Relaxed surfaces of AlSbZnTe (Pmn21)

Miller indices refer to the conventional cell with roughly a = 4.3 Å, b = 8.7 Å, c = 6.1 Å. A slab's termination, or an adsorbate's site, needn't be the most stable one. Unless it was free, the lattice is the bulk crystal's, which may come from another functional.

A (010) slab (2 Al, 2 Sb, 2 Te and 2 Zn atoms), relaxed in r2SCAN+rVV10:
8
Lattice="4.332 0 0 0 6.113 0 0 0 20.8428" pbc="T T F"
Te 0 1.488 6.975
Zn 2.166 2.758 7.746
Al 0 0.159 9.266
Sb 2.166 4.741 9.378
Sb 0 1.684 11.464
Al 2.166 3.216 11.577
Zn 0 5.815 13.097
Te 2.166 4.545 13.868

A (010) slab with H added as an adsorbate (4 Al, 1 H, 4 Sb, 4 Te and 4 Zn atoms, net moment 0.1 μB), relaxed in r2SCAN+rVV10 with the first 8 atoms held:
17
Lattice="4.332 6.113 0 -4.332 6.113 0 0 0 20.8428" pbc="T T F"
Te 0 1.488 5.725
Te 0 7.601 5.725
Zn -2.166 8.871 6.496
Zn 2.166 8.871 6.496
Al 0 0.159 8.016
Al 0 6.272 8.016
Sb -2.166 4.741 8.128
Sb 2.166 4.741 8.128
Sb -0.184 7.818 10.214
Sb -0.139 1.557 10.274
H 0.117 4.596 10.356
Al 2.031 9.342 10.353
Al 1.548 3.638 10.48
Zn -0.09 5.676 11.696
Zn -0.053 11.825 11.946
Te -2.222 4.466 12.678
Te 2.119 4.601 12.853

A (010) slab with H added as an adsorbate (4 Al, 1 H, 4 Sb, 4 Te and 4 Zn atoms, net moment 1 μB), relaxed in r2SCAN+rVV10 with the first 8 atoms held:
17
Lattice="4.332 6.113 0 -4.332 6.113 0 0 0 20.8428" pbc="T T F"
Te 0 1.488 5.725
Te 0 7.601 5.725
Zn -2.166 8.871 6.496
Zn 2.166 8.871 6.496
Al 0 0.159 8.016
Al 0 6.272 8.016
Sb -2.166 4.741 8.128
Sb 2.166 4.741 8.128
Sb 0.004 1.678 10.226
Sb 0.003 7.876 10.183
Al -2.125 3.258 10.355
Al 2.133 3.259 10.356
Zn 0.009 11.938 11.889
Zn 0.008 6.028 12.233
Te -2.144 4.573 12.625
Te 2.162 4.572 12.626
H -0.002 7.55 12.73

A (010) slab with H added as an adsorbate (4 Al, 1 H, 4 Sb, 4 Te and 4 Zn atoms, net moment 0.6 μB), relaxed in r2SCAN+rVV10 with the first 8 atoms held:
17
Lattice="4.332 6.113 0 -4.332 6.113 0 0 0 20.8428" pbc="T T F"
Te 0 1.488 5.725
Te 0 7.601 5.725
Zn -2.166 8.871 6.496
Zn 2.166 8.871 6.496
Al 0 0.159 8.016
Al 0 6.272 8.016
Sb -2.166 4.741 8.128
Sb 2.166 4.741 8.128
Sb 0.184 1.513 10.299
Sb -0.095 7.728 10.259
H -1.397 2.317 10.354
Al 2.183 3.295 10.382
Al 1.588 9.754 10.471
Zn 0.041 11.581 11.714
Zn 0.001 5.771 11.937
Te 2.151 4.513 12.707
Te -2.055 4.481 12.857

A (010) slab (4 Al, 4 Sb, 4 Te and 4 Zn atoms), relaxed in r2SCAN+rVV10 with the first 8 atoms held:
16
Lattice="4.332 6.113 0 -4.332 6.113 0 0 0 20.8428" pbc="T T F"
Te 0 1.488 5.725
Te 0 7.601 5.725
Zn -2.166 8.871 6.496
Zn 2.166 8.871 6.496
Al 0 0.159 8.016
Al 0 6.272 8.016
Sb -2.166 4.741 8.128
Sb 2.166 4.741 8.128
Sb -0.019 1.685 10.216
Sb -0.026 7.806 10.215
Al -2.185 3.217 10.329
Al 2.139 3.226 10.336
Zn -0.008 5.828 11.851
Zn 0 11.931 11.853
Te -2.169 4.545 12.618
Te 2.154 4.56 12.627
